Relaxed structures from a DFT study of the reaction As4(g) → As4* (adsorption of a growth species) on clean GaP(001)-2×4 with mixed dimers

They can include metastable forms, forms that only their symmetry keeps from distorting, and reference structures, such as a clean host or a free molecule. Many lattices were held, and may come from another functional. Learned potentials proposed many of the starting structures, and made any amorphous part.

A slab (4 As, 50 Ga, 24 H and 50 P atoms), relaxed in r2SCAN+rVV10 with the first 56 atoms held:
128
Lattice="15.3776 0 0 0 15.3776 0 0 0 25" pbc="T T F"
H 0.835 0 6
H 3.01 0 6
H 6.854 0 6
H 8.524 0 6
H 10.698 0 6
H 14.543 0 6
H 3.01 3.844 6
H 4.679 3.844 6
H 6.854 3.844 6
H 10.698 3.844 6
H 12.368 3.844 6
H 14.543 3.844 6
H 0.835 7.689 6
H 3.01 7.689 6
H 6.854 7.689 6
H 8.524 7.689 6
H 10.698 7.689 6
H 14.543 7.689 6
H 3.01 11.533 6
H 4.679 11.533 6
H 6.854 11.533 6
H 10.698 11.533 6
H 12.368 11.533 6
H 14.543 11.533 6
P 1.922 0 6.929
P 5.767 0 6.929
P 9.611 0 6.929
P 13.455 0 6.929
P 1.922 3.844 6.929
P 5.767 3.844 6.929
P 9.611 3.844 6.929
P 13.455 3.844 6.929
P 1.922 7.689 6.929
P 5.767 7.689 6.929
P 9.611 7.689 6.929
P 13.455 7.689 6.929
P 1.922 11.533 6.929
P 5.767 11.533 6.929
P 9.611 11.533 6.929
P 13.455 11.533 6.929
Ga 1.922 1.922 8.288
Ga 5.767 1.922 8.288
Ga 9.611 1.922 8.288
Ga 13.455 1.922 8.288
Ga 1.922 5.767 8.288
Ga 5.767 5.767 8.288
Ga 9.611 5.767 8.288
Ga 13.455 5.767 8.288
Ga 1.922 9.611 8.288
Ga 5.767 9.611 8.288
Ga 9.611 9.611 8.288
Ga 13.455 9.611 8.288
Ga 1.922 13.455 8.288
Ga 5.767 13.455 8.288
Ga 9.611 13.455 8.288
Ga 13.455 13.455 8.288
P 3.849 1.91 9.617
P 11.562 1.911 9.618
P 7.705 1.973 9.625
P 7.705 5.717 9.603
P 3.851 5.768 9.628
P 11.561 5.778 9.629
P 3.85 9.598 9.619
P 11.561 9.6 9.62
P 7.705 9.658 9.625
P 7.705 13.406 9.601
P 3.851 13.463 9.627
P 11.561 13.467 9.629
P 0.021 1.956 9.731
P 0.02 5.739 9.74
P 0.02 9.648 9.73
P 0.02 13.429 9.74
Ga 7.738 7.675 10.886
Ga 7.736 15.365 10.883
Ga 3.903 0.006 10.954
Ga 11.666 0.009 10.959
Ga 3.913 3.828 10.994
Ga 11.53 3.835 10.987
Ga 7.765 3.862 11.03
Ga 3.912 7.688 10.951
Ga 11.662 7.697 10.96
Ga 3.913 11.524 10.989
Ga 7.765 11.548 11.024
Ga 11.531 11.526 10.988
Ga 0.047 0.009 11.126
Ga 0.041 7.701 11.12
Ga 0.08 3.842 11.194
Ga 0.079 11.533 11.195
P 5.84 7.639 12.23
P 9.68 7.648 12.19
P 5.835 15.335 12.218
P 9.681 15.342 12.176
P 5.856 3.864 12.376
P 9.632 3.874 12.407
P 5.858 11.557 12.366
P 9.627 11.565 12.405
P 2.062 0.026 12.512
P 13.397 3.814 12.527
P 2.06 7.719 12.504
P 13.396 11.51 12.53
P 13.458 0.035 12.56
P 2.086 3.81 12.577
P 13.457 7.727 12.561
P 2.089 11.513 12.575
Ga 3.111 5.79 13.407
Ga 12.389 5.783 13.408
Ga 3.142 13.484 13.423
Ga 12.371 13.478 13.417
Ga 3.258 1.884 13.546
Ga 12.237 1.906 13.549
Ga 3.244 9.587 13.52
Ga 12.243 9.603 13.549
Ga 5.954 1.839 13.62
Ga 9.546 1.831 13.607
Ga 5.916 9.537 13.619
Ga 9.554 9.527 13.611
Ga 5.622 5.807 13.803
Ga 9.88 5.835 13.796
Ga 5.673 13.514 13.775
Ga 9.839 13.544 13.767
Ga 7.748 6.771 14.727
Ga 7.754 14.434 14.88
P 7.759 1.442 15.132
P 7.741 9.118 15.112
As 8.514 12.902 17.272
As 6.285 13.99 17.351
As 6.524 11.587 17.622
As 7.299 13.117 19.385
